Relaxed structures from a DFT study of an O vacancy near the interface of orthorhombic Hf0.5Zr0.5O2(100) on amorphous SiO2

They can include metastable forms and reference structures, such as a clean host or a free molecule. Learned potentials proposed many of the starting structures, and made any amorphous part.

A periodic cell (Hf25O173Si37Zr25, charge -1, net moment 1 μB), relaxed in r2SCAN:
260
Lattice="11.3069 0 0 0.0483 11.343 0 0 0 25.8547" pbc="T T T"
O 9.695 8.001 0.011
O 11.199 10.264 0.04
O 6.732 1.073 0.161
O 2.88 6.01 0.162
O 4.947 7.656 0.234
O 7.269 8.85 0.245
O 9.312 1.887 0.275
O 0.357 6.793 0.306
O 4.89 4.136 0.394
O 2.454 10.928 0.375
Zr 9.116 4.134 0.945
Zr 2.413 1.853 0.963
Hf 1.097 4.992 0.971
Hf 3.562 9.32 1.098
Zr 11.314 8.605 1.209
Zr 4.647 5.849 1.313
Zr 6.838 10.698 1.286
Hf 10.466 0.616 1.44
Hf 5.909 2.793 1.362
Hf 8.235 7.415 1.405
O 8.803 10.754 1.732
O 4.252 1.61 1.768
O 10.917 3.692 1.819
O 6.595 6.224 1.879
O 1.883 8.442 1.889
O 7.689 3.333 2.421
O 2.02 3.423 2.435
O 5.318 10.089 2.41
O 0.943 1.095 2.454
O 8.906 5.619 2.569
O 9.914 7.936 2.557
O 6.483 1.035 2.74
O 3.196 5.596 2.664
O 4.187 7.906 2.679
O 11.038 10.244 2.69
O 0.7 6.13 2.923
O 5.287 4.059 2.998
O 7.486 8.703 2.95
O 3.017 10.723 3.011
O 9.79 1.633 3.099
Zr 4.603 0.528 3.626
Zr 0.255 2.865 3.626
Zr 7.081 5.13 3.655
Zr 2.457 7.333 3.67
Zr 9.266 9.708 3.736
Hf 7.952 1.833 4.023
Hf 3.417 4.095 4.032
Hf 10.316 6.312 4.02
Hf 5.655 8.604 3.997
Hf 1.264 10.891 3.985
O 3.467 1.989 4.43
O 10.321 4.249 4.507
O 5.889 6.54 4.548
O 1.254 8.806 4.493
O 8.106 11.138 4.518
O 0.507 1.289 5.023
O 9.591 8.102 5.04
O 5.072 10.365 5.028
O 7.308 3.574 5.057
O 2.758 5.823 5.137
O 1.665 3.566 5.234
O 8.478 5.856 5.212
O 6.182 1.337 5.323
O 3.973 8.094 5.269
O 10.719 10.394 5.272
O 7.02 8.89 5.64
O 4.636 4.218 5.716
O 0.198 6.526 5.711
O 2.478 11.084 5.71
O 9.175 2.036 5.755
Zr 2.318 1.807 6.289
Zr 9.084 4.115 6.307
Zr 0.071 8.636 6.271
Zr 6.852 10.942 6.291
Zr 4.701 6.3 6.365
Hf 10.366 0.649 6.608
Hf 8.082 7.46 6.592
Hf 3.651 9.667 6.606
Hf 5.874 2.943 6.685
Hf 1.387 5.146 6.67
O 1.918 8.56 7.126
O 4.14 1.732 7.169
O 10.932 4.005 7.17
O 8.689 10.857 7.167
O 0.828 1.137 7.595
O 9.889 7.962 7.639
O 5.407 10.227 7.638
O 3.164 5.641 7.74
O 7.679 3.394 7.771
O 8.705 5.735 7.824
O 11.048 10.225 7.825
O 1.982 3.394 7.942
O 4.241 7.995 7.89
O 6.535 1.154 7.979
O 0.741 6.274 8.343
O 7.533 8.597 8.325
O 9.776 1.733 8.438
O 3.064 10.825 8.373
O 5.216 3.857 8.486
Zr 6.89 5.21 8.859
Zr 2.493 7.433 8.887
Zr 9.233 9.766 8.876
Zr 4.743 0.656 8.953
Zr 0.159 2.894 8.952
Hf 1.224 10.841 9.143
Hf 10.177 6.439 9.168
Hf 5.705 8.693 9.246
Hf 7.927 1.942 9.365
Hf 3.397 4.046 9.368
O 5.637 6.587 9.631
O 1.208 8.787 9.656
O 10.283 4.373 9.805
O 3.507 1.963 9.998
O 8.286 11.283 9.984
O 0.636 1.223 10.114
O 9.599 8.181 10.233
O 5.17 10.462 10.224
O 2.701 5.842 10.287
O 8.409 6.003 10.402
O 10.716 10.402 10.367
O 7.283 3.709 10.452
O 6.176 1.461 10.635
O 1.582 3.563 10.639
O 3.887 8.217 10.571
O 7.003 8.943 10.94
O 11.294 6.566 11.011
O 9.174 2.224 11.144
O 4.63 4.305 11.081
O 2.261 10.842 11.138
Zr 0.13 8.686 11.444
Zr 2.17 1.564 11.525
Zr 9.023 4.308 11.49
Zr 4.44 6.414 11.459
Hf 9.98 0.428 11.669
Zr 6.734 10.959 11.67
Hf 8.238 7.578 11.825
Hf 1.216 5.294 11.858
Hf 5.903 3.06 12.11
O 6.38 6.407 12.144
O 1.815 8.235 12.31
Hf 3.349 9.507 12.309
O 10.855 4.017 12.517
O 0.253 1.499 12.624
O 8.458 11.117 12.601
O 2.994 5.828 12.857
O 9.888 8.206 12.891
O 3.464 1.018 12.988
O 8.772 5.834 13.005
O 10.977 10.355 12.954
O 6.085 1.281 13.146
O 5.154 10.403 13.089
O 4.61 7.761 13.204
O 1.887 3.293 13.277
O 7.444 3.826 13.253
Si 0.27 2.896 13.411
O 7.291 8.316 13.534
O 4.536 3.44 13.605
Si 6.108 7.267 13.566
Si 4.79 0.521 13.785
O 0.778 5.874 13.792
Si 10.33 9.305 14.02
Si 7.806 5.175 14.151
O 2.7 9.875 14.185
Si 2.257 6.139 14.34
Si 3.155 3.526 14.391
O 6.483 6.049 14.617
O 0.291 8.747 14.842
O 11.04 2.72 14.879
O 9.196 9.628 15.133
O 2.867 4.897 15.194
O 2.515 7.455 15.22
Si 1.866 8.946 15.188
O 4.757 0.678 15.419
O 2.851 2.364 15.49
O 8.686 5 15.498
O 0.363 0.31 15.973
Si 11.072 1.787 16.193
Si 4.095 1.837 16.371
O 5.056 3.155 16.549
O 9.513 7.372 16.461
O 9.518 1.593 16.601
Si 9.21 8.965 16.624
Si 9.405 5.783 16.728
O 1.781 9.567 16.71
O 10.804 5.028 17.058
Si 0.543 10.513 17.146
O 0.552 2.647 17.317
O 7.499 3.078 17.336
O 7.783 9.164 17.427
O 10.442 9.708 17.398
Si 6.036 3.581 17.761
O 3.669 1.403 17.884
Si 8.707 2.175 17.864
Si 11.09 3.824 18.121
O 8.631 5.578 18.119
O 6.09 5.158 18.159
O 0.792 0.016 18.501
O 8.099 0.934 18.686
O 9.742 3.103 18.712
Si 7.078 8.923 18.895
Si 7.333 5.814 19.012
O 5.564 2.744 19.061
O 5.465 9.072 19.188
O 0.672 4.343 19.338
O 7.308 7.388 19.297
Si 4.249 1.85 19.351
O 1.296 6.912 19.69
O 7.8 9.955 19.911
Si 8.451 0.061 19.994
Si 0.32 10.96 19.979
O 4.703 0.532 20.144
O 0.574 9.383 20.05
O 10.071 11.242 20.137
O 3.294 2.665 20.396
O 7.471 5.069 20.431
Si 1.172 5.447 20.374
O 3.096 8.743 20.431
Si 1.559 8.248 20.575
Si 4.704 8.804 20.621
O 2.641 5.105 20.92
O 1.007 0.444 21.136
O 5.084 4.364 21.212
O 7.959 0.885 21.267
Si 3.571 3.911 21.437
O 5.207 7.449 21.356
Si 4.69 0.169 21.728
Si 6.586 4.623 21.706
O 0.192 5.538 21.663
O 5.092 9.946 21.708
O 1.063 7.962 22.094
O 7.23 3.264 22.269
O 3.263 0.408 22.38
Si 7.234 1.668 22.443
Si 1.693 0.658 22.571
O 5.735 1.08 22.558
O 6.506 5.775 22.843
Si 0.459 6.638 22.837
Si 5.47 7.026 22.905
O 3.372 3.679 23.032
O 1.397 2.143 23.144
O 4.093 6.679 23.655
O 10.405 6.787 23.683
O 1.223 10.927 23.676
O 8.09 1.396 23.79
O 6.172 8.228 23.754
O 1.627 6.225 23.852
Si 2.503 2.86 24.14
Si 2.833 6.957 24.678
O 3.305 1.738 24.96
O 2.67 8.487 25.163
Si 7.928 1.908 25.292
Si 10.195 6.46 25.278
Si 5.878 8.686 25.263
Si 1.145 11.101 25.269
O 1.867 3.597 25.488
O 10.689 4.815 25.525
O 7.44 3.414 25.633
O 5.209 10.113 25.639
O 0.592 1.229 25.779
O 8.638 5.915 25.81

A periodic cell (Hf25O173Si37Zr25, charge -2), relaxed in r2SCAN:
260
Lattice="11.3069 0 0 0.0483 11.343 0 0 0 25.8547" pbc="T T T"
O 9.704 8.002 0.016
O 11.213 10.253 0.038
O 6.734 1.075 0.158
O 2.889 6.009 0.157
O 4.956 7.651 0.231
O 7.276 8.853 0.239
O 9.318 1.888 0.272
O 0.374 6.802 0.295
O 4.902 4.147 0.387
O 2.464 10.93 0.376
Zr 2.409 1.855 0.971
Zr 9.12 4.141 0.951
Hf 1.108 5.007 1.002
Hf 3.571 9.329 1.119
Zr 11.325 8.601 1.222
Zr 4.649 5.853 1.325
Zr 6.843 10.7 1.291
Hf 10.47 0.614 1.442
Hf 5.908 2.802 1.365
Hf 8.238 7.418 1.409
O 8.806 10.757 1.722
O 4.252 1.619 1.761
O 10.92 3.692 1.817
O 6.596 6.232 1.89
O 1.897 8.439 1.889
O 0.947 1.094 2.448
O 7.687 3.336 2.418
O 2.014 3.421 2.434
O 5.319 10.085 2.407
O 3.17 5.598 2.648
O 8.911 5.621 2.561
O 9.914 7.938 2.556
O 6.482 1.035 2.732
O 4.203 7.891 2.677
O 11.04 10.245 2.689
O 0.689 6.132 2.912
O 7.488 8.706 2.945
O 5.279 4.078 2.991
O 3.022 10.717 3.001
O 9.791 1.633 3.092
Zr 4.61 0.531 3.633
Zr 0.243 2.868 3.637
Zr 7.091 5.136 3.664
Zr 2.478 7.336 3.696
Zr 9.272 9.706 3.746
Hf 7.953 1.829 4.026
Hf 3.402 4.098 4.032
Hf 10.313 6.32 4.031
Hf 5.657 8.603 4.009
Hf 1.27 10.891 3.986
O 3.457 1.984 4.412
O 10.313 4.256 4.503
O 1.258 8.807 4.487
O 8.104 11.135 4.512
O 5.888 6.531 4.573
O 0.51 1.287 5.013
O 7.316 3.568 5.04
O 9.612 8.113 5.035
O 5.079 10.367 5.017
O 2.741 5.821 5.132
O 1.655 3.563 5.23
O 8.472 5.883 5.194
O 6.186 1.343 5.315
O 3.978 8.095 5.257
O 10.727 10.402 5.268
O 7.027 8.887 5.635
O 9.18 2.038 5.745
O 4.585 4.182 5.716
O 0.196 6.524 5.713
O 2.484 11.082 5.701
Zr 2.328 1.808 6.288
Zr 9.057 4.133 6.309
Zr 0.065 8.637 6.271
Zr 6.851 10.953 6.3
Zr 4.774 6.238 6.408
Hf 10.37 0.662 6.606
Hf 8.053 7.473 6.642
Hf 3.645 9.649 6.599
Hf 5.88 2.978 6.696
Hf 1.388 5.141 6.672
O 1.907 8.551 7.122
O 4.138 1.72 7.162
O 10.927 3.993 7.164
O 8.704 10.873 7.154
O 0.837 1.137 7.587
O 9.889 7.968 7.65
O 5.399 10.212 7.608
O 3.169 5.628 7.743
O 7.717 3.357 7.802
O 8.728 5.728 7.803
O 11.064 10.229 7.817
O 1.98 3.389 7.942
O 4.21 7.994 7.896
O 6.54 1.138 7.978
O 0.738 6.265 8.344
O 7.565 8.689 8.329
O 3.064 10.816 8.366
O 9.786 1.71 8.45
O 5.201 3.812 8.51
Zr 6.858 5.218 8.75
Zr 4.744 0.643 8.939
Zr 0.149 2.894 8.943
Zr 2.487 7.423 8.89
Zr 9.258 9.792 8.871
Hf 1.233 10.844 9.14
Hf 10.172 6.444 9.173
Hf 5.722 8.632 9.208
Hf 7.918 1.95 9.375
Hf 3.391 4.036 9.376
O 5.581 6.544 9.646
O 1.209 8.787 9.66
O 10.285 4.375 9.809
O 3.499 1.945 9.996
O 8.3 11.284 10.003
O 0.652 1.225 10.106
O 9.601 8.2 10.239
O 5.196 10.435 10.181
O 2.69 5.835 10.294
O 8.425 6.019 10.4
O 10.732 10.415 10.372
O 7.269 3.717 10.477
O 6.169 1.451 10.627
O 1.577 3.559 10.646
O 3.874 8.21 10.593
O 6.987 8.913 10.945
O 11.296 6.574 11.01
O 9.173 2.228 11.144
O 4.597 4.282 11.107
O 2.272 10.836 11.143
Zr 0.126 8.693 11.441
Zr 2.169 1.563 11.519
Zr 9.005 4.318 11.478
Zr 4.438 6.401 11.463
Zr 6.724 10.937 11.646
Hf 9.955 0.426 11.667
Hf 8.239 7.575 11.822
Hf 1.206 5.29 11.856
Hf 5.904 3.06 12.098
O 6.379 6.395 12.151
O 1.796 8.237 12.334
Hf 3.345 9.486 12.302
O 10.845 4.018 12.518
O 0.241 1.496 12.619
O 8.443 11.098 12.603
O 2.976 5.824 12.863
O 9.889 8.202 12.899
O 3.456 1.032 12.998
O 8.769 5.832 13.009
O 10.968 10.361 12.959
O 6.084 1.277 13.134
O 5.138 10.405 13.072
O 4.607 7.749 13.218
O 1.878 3.289 13.282
O 7.441 3.817 13.268
Si 0.26 2.893 13.402
O 7.29 8.307 13.544
O 4.541 3.44 13.625
Si 6.108 7.259 13.568
Si 4.787 0.524 13.771
O 0.76 5.871 13.799
Si 10.326 9.308 14.018
Si 7.803 5.17 14.151
O 2.706 9.87 14.194
Si 2.24 6.133 14.342
Si 3.151 3.524 14.389
O 6.484 6.044 14.626
O 11.033 2.714 14.875
O 0.283 8.76 14.857
O 9.193 9.633 15.138
O 2.851 4.892 15.199
O 2.498 7.447 15.229
Si 1.865 8.944 15.187
O 4.763 0.679 15.411
O 2.848 2.365 15.498
O 8.686 5.003 15.502
O 0.367 0.31 15.977
Si 11.072 1.787 16.189
Si 4.101 1.837 16.36
O 5.059 3.157 16.547
O 9.516 7.378 16.471
O 9.52 1.586 16.608
Si 9.213 8.97 16.625
Si 9.406 5.787 16.727
O 1.784 9.563 16.716
O 10.805 5.031 17.061
Si 0.548 10.512 17.146
O 0.549 2.647 17.317
O 7.503 3.086 17.332
O 7.786 9.17 17.431
O 10.443 9.714 17.404
Si 6.039 3.589 17.752
O 3.684 1.404 17.88
Si 8.706 2.177 17.863
Si 11.088 3.825 18.119
O 8.637 5.583 18.124
O 6.094 5.167 18.151
O 0.804 0.014 18.503
O 8.084 0.945 18.689
O 9.741 3.104 18.712
Si 7.078 8.928 18.896
Si 7.335 5.819 19.009
O 5.569 2.76 19.059
O 5.464 9.075 19.189
Si 4.259 1.857 19.345
O 0.668 4.342 19.34
O 7.309 7.392 19.298
O 1.289 6.913 19.689
O 7.793 9.962 19.915
Si 8.446 0.068 19.992
Si 0.32 10.964 19.977
O 4.723 0.544 20.14
O 0.57 9.387 20.056
O 10.069 11.246 20.113
O 3.299 2.668 20.39
O 7.467 5.071 20.428
Si 1.17 5.448 20.375
O 3.093 8.738 20.425
Si 1.554 8.248 20.576
Si 4.7 8.805 20.62
O 2.643 5.107 20.911
O 0.989 0.448 21.145
O 5.082 4.367 21.218
O 7.97 0.887 21.273
Si 3.568 3.912 21.438
O 5.211 7.455 21.355
Si 4.691 0.178 21.724
Si 6.585 4.626 21.706
O 0.195 5.538 21.666
O 5.078 9.952 21.706
O 1.059 7.963 22.092
O 7.229 3.265 22.263
O 3.259 0.432 22.358
Si 7.239 1.67 22.448
Si 1.689 0.667 22.575
O 5.741 1.076 22.559
O 6.513 5.782 22.837
Si 0.464 6.638 22.842
Si 5.474 7.032 22.908
O 3.361 3.68 23.029
O 1.387 2.151 23.145
O 4.097 6.679 23.649
O 10.409 6.787 23.685
O 1.238 10.927 23.676
O 8.095 1.402 23.791
O 1.64 6.228 23.844
O 6.173 8.236 23.752
Si 2.495 2.865 24.149
Si 2.841 6.962 24.682
O 3.298 1.735 24.953
O 2.682 8.493 25.158
Si 7.933 1.912 25.298
Si 10.203 6.464 25.285
Si 5.881 8.688 25.267
Si 1.155 11.095 25.274
O 1.868 3.6 25.497
O 10.696 4.824 25.536
O 7.446 3.418 25.629
O 5.213 10.115 25.64
O 0.594 1.223 25.773
O 8.64 5.919 25.806

A periodic cell (Hf25O173Si37Zr25, charge +2), relaxed in HSE06:
260
Lattice="11.3069 0 0 0.0483 11.343 0 0 0 25.8547" pbc="T T T"
O 8.616 5.927 0.018
O 9.664 8.014 0.021
O 11.188 10.296 0.045
O 6.735 1.093 0.191
O 2.86 6.031 0.202
O 4.957 7.662 0.223
O 9.3 1.919 0.298
O 0.303 6.792 0.336
O 7.259 8.862 0.279
O 2.446 10.945 0.369
O 4.914 4.175 0.456
Zr 2.424 1.859 0.941
Hf 1.06 4.973 0.899
Zr 9.103 4.139 0.956
Hf 3.559 9.312 1.012
Zr 11.279 8.626 1.174
Zr 4.638 5.891 1.307
Zr 6.832 10.713 1.276
Hf 10.468 0.638 1.427
Hf 5.921 2.804 1.387
Hf 8.226 7.431 1.437
O 4.241 1.649 1.811
O 8.794 10.772 1.76
O 10.899 3.74 1.853
O 1.852 8.492 1.879
O 6.533 6.317 2.033
O 2.02 3.451 2.441
O 5.337 10.124 2.427
O 0.928 1.133 2.466
O 7.688 3.373 2.47
O 8.865 5.642 2.615
O 4.179 7.949 2.637
O 9.914 7.962 2.565
O 3.273 5.632 2.736
O 11.043 10.265 2.676
O 6.485 1.056 2.759
O 0.722 6.163 2.939
O 7.503 8.736 2.991
O 3.018 10.778 3.042
O 9.789 1.652 3.117
O 5.311 4.052 3.064
Zr 4.596 0.53 3.612
Zr 0.254 2.876 3.615
Zr 2.41 7.39 3.554
Zr 7.052 5.141 3.685
Zr 9.279 9.762 3.695
Hf 7.95 1.841 4.029
Hf 3.42 4.067 4.014
Hf 10.33 6.309 3.998
Hf 5.658 8.622 3.969
Hf 1.258 10.924 3.974
O 3.505 2.005 4.489
O 10.338 4.267 4.545
O 1.25 8.828 4.498
O 8.122 11.149 4.547
O 5.927 6.571 4.795
O 0.516 1.317 5.038
O 9.612 8.147 5.042
O 5.082 10.351 5.033
O 7.284 3.593 5.107
O 2.701 5.863 5.144
O 3.886 8.121 5.177
O 1.674 3.58 5.251
O 8.486 5.867 5.253
O 10.733 10.411 5.263
O 6.189 1.315 5.352
O 4.674 4.313 5.728
O 0.169 6.564 5.721
O 7 8.874 5.663
O 2.477 11.112 5.723
O 9.176 2.066 5.773
Zr 4.342 6.373 6.193
Zr 2.298 1.822 6.295
Zr 9.066 4.092 6.302
Zr 0.128 8.667 6.253
Zr 6.867 10.916 6.294
Hf 8.268 7.552 6.503
Hf 10.37 0.643 6.608
Hf 3.659 9.709 6.597
Hf 5.842 2.886 6.679
Hf 1.283 5.148 6.689
O 1.966 8.554 7.122
O 4.119 1.806 7.231
O 10.85 4.097 7.245
O 8.691 10.848 7.174
O 0.82 1.15 7.606
O 9.941 7.948 7.619
O 3.081 5.659 7.694
O 5.404 10.253 7.654
O 7.624 3.445 7.777
O 8.425 5.848 7.827
O 4.341 7.928 7.751
O 11.046 10.225 7.818
O 1.928 3.411 7.946
O 6.508 1.183 7.992
O 7.529 8.583 8.236
O 9.777 1.749 8.425
O 5.245 4.091 8.355
O 0.732 6.3 8.365
O 3.073 10.822 8.361
Zr 2.51 7.444 8.872
Zr 9.23 9.738 8.882
Zr 4.747 0.632 8.987
Zr 0.161 2.871 8.986
Zr 6.944 5.084 9.122
Hf 10.168 6.386 9.177
Hf 5.737 8.72 9.246
Hf 1.226 10.831 9.154
Hf 3.403 4.032 9.337
Hf 7.96 1.875 9.377
O 5.768 6.616 9.524
O 1.228 8.781 9.633
O 10.265 4.341 9.82
O 8.286 11.252 9.938
O 3.548 1.99 9.993
O 0.63 1.215 10.129
O 2.739 5.818 10.237
O 9.604 8.129 10.192
O 5.168 10.454 10.251
O 3.923 8.173 10.441
O 10.717 10.364 10.363
O 7.332 3.645 10.491
O 8.443 5.925 10.461
O 6.198 1.431 10.647
O 1.611 3.549 10.628
O 7.055 8.951 10.875
O 4.739 4.333 10.978
O 11.3 6.535 10.982
O 2.287 10.86 11.106
O 9.202 2.188 11.16
Zr 4.449 6.407 11.405
Zr 0.14 8.643 11.431
Zr 2.194 1.552 11.533
Zr 9.078 4.253 11.577
Hf 10.042 0.397 11.7
Zr 6.748 10.942 11.694
Hf 8.25 7.561 11.826
Hf 1.247 5.279 11.855
O 6.38 6.414 12.086
Hf 5.907 3.026 12.156
O 1.855 8.211 12.212
Hf 3.364 9.509 12.307
O 10.897 3.988 12.532
O 0.309 1.481 12.632
O 8.478 11.1 12.561
O 3.046 5.816 12.809
O 9.903 8.182 12.858
O 10.997 10.305 12.943
O 3.502 1.006 12.954
O 8.77 5.817 13.015
O 4.616 7.777 13.1
O 5.174 10.396 13.084
O 6.108 1.258 13.161
O 7.453 3.825 13.243
O 1.912 3.288 13.277
Si 0.31 2.867 13.445
Si 6.099 7.271 13.514
O 7.277 8.322 13.472
O 4.529 3.437 13.553
Si 4.804 0.503 13.8
O 0.841 5.874 13.753
Si 10.353 9.256 14.023
O 2.689 9.867 14.131
Si 7.792 5.18 14.169
Si 2.318 6.137 14.31
Si 3.177 3.515 14.399
O 6.452 6.057 14.558
O 0.331 8.678 14.788
O 11.041 2.673 14.884
O 9.222 9.573 15.125
O 2.919 4.904 15.165
O 2.589 7.463 15.157
Si 1.888 8.93 15.167
O 4.752 0.662 15.415
O 2.874 2.352 15.474
O 8.641 5.011 15.515
O 0.361 0.29 15.991
Si 11.054 1.757 16.223
Si 4.104 1.824 16.384
O 5.057 3.143 16.532
O 9.518 7.347 16.459
O 9.501 1.566 16.607
Si 9.223 8.936 16.64
O 1.801 9.552 16.668
Si 9.394 5.768 16.754
O 10.781 4.988 17.045
Si 0.566 10.484 17.151
O 0.534 2.626 17.331
O 7.486 3.059 17.32
O 7.804 9.151 17.437
O 10.476 9.666 17.379
Si 6.032 3.575 17.756
O 3.667 1.389 17.881
Si 8.683 2.154 17.869
Si 11.062 3.802 18.132
O 6.095 5.15 18.148
O 8.63 5.571 18.142
O 0.89 11.292 18.512
O 8.063 0.932 18.701
O 9.717 3.082 18.709
Si 7.081 8.917 18.905
O 5.543 2.746 19.047
Si 7.321 5.809 19.02
O 5.468 9.068 19.195
Si 4.241 1.845 19.349
O 7.296 7.38 19.297
O 0.628 4.332 19.351
O 1.248 6.895 19.706
O 7.802 9.95 19.918
Si 8.452 0.055 19.995
Si 0.319 10.935 19.982
O 4.696 0.536 20.149
O 0.542 9.361 20.114
O 10.077 11.253 20.077
O 3.28 2.659 20.385
O 7.449 5.066 20.44
Si 1.137 5.43 20.384
O 3.078 8.707 20.404
Si 1.546 8.222 20.586
Si 4.682 8.79 20.608
O 2.609 5.091 20.92
O 0.995 0.431 21.139
O 5.063 4.36 21.216
O 8.005 0.869 21.294
Si 3.552 3.905 21.416
O 5.183 7.444 21.366
Si 4.682 0.158 21.725
Si 6.565 4.61 21.705
O 0.177 5.515 21.694
O 5.037 9.93 21.708
O 1.096 7.923 22.122
O 7.202 3.247 22.269
O 3.265 0.435 22.396
Si 7.237 1.653 22.434
Si 1.69 0.647 22.558
O 5.755 1.032 22.558
Si 0.449 6.62 22.847
O 6.48 5.757 22.852
Si 5.461 7.016 22.899
O 3.35 3.671 23.018
O 1.381 2.115 23.171
O 4.087 6.686 23.68
O 10.393 6.79 23.701
O 1.227 10.921 23.68
O 8.079 1.415 23.808
O 6.182 8.212 23.756
O 1.593 6.21 23.908
Si 2.496 2.853 24.117
Si 2.823 6.943 24.676
O 3.312 1.77 24.987
O 2.663 8.475 25.178
Si 5.897 8.687 25.247
Si 7.921 1.927 25.296
Si 10.159 6.47 25.281
Si 1.137 11.122 25.257
O 1.854 3.592 25.478
O 10.642 4.814 25.526
O 5.22 10.111 25.644
O 7.433 3.425 25.682
O 0.595 1.243 25.797
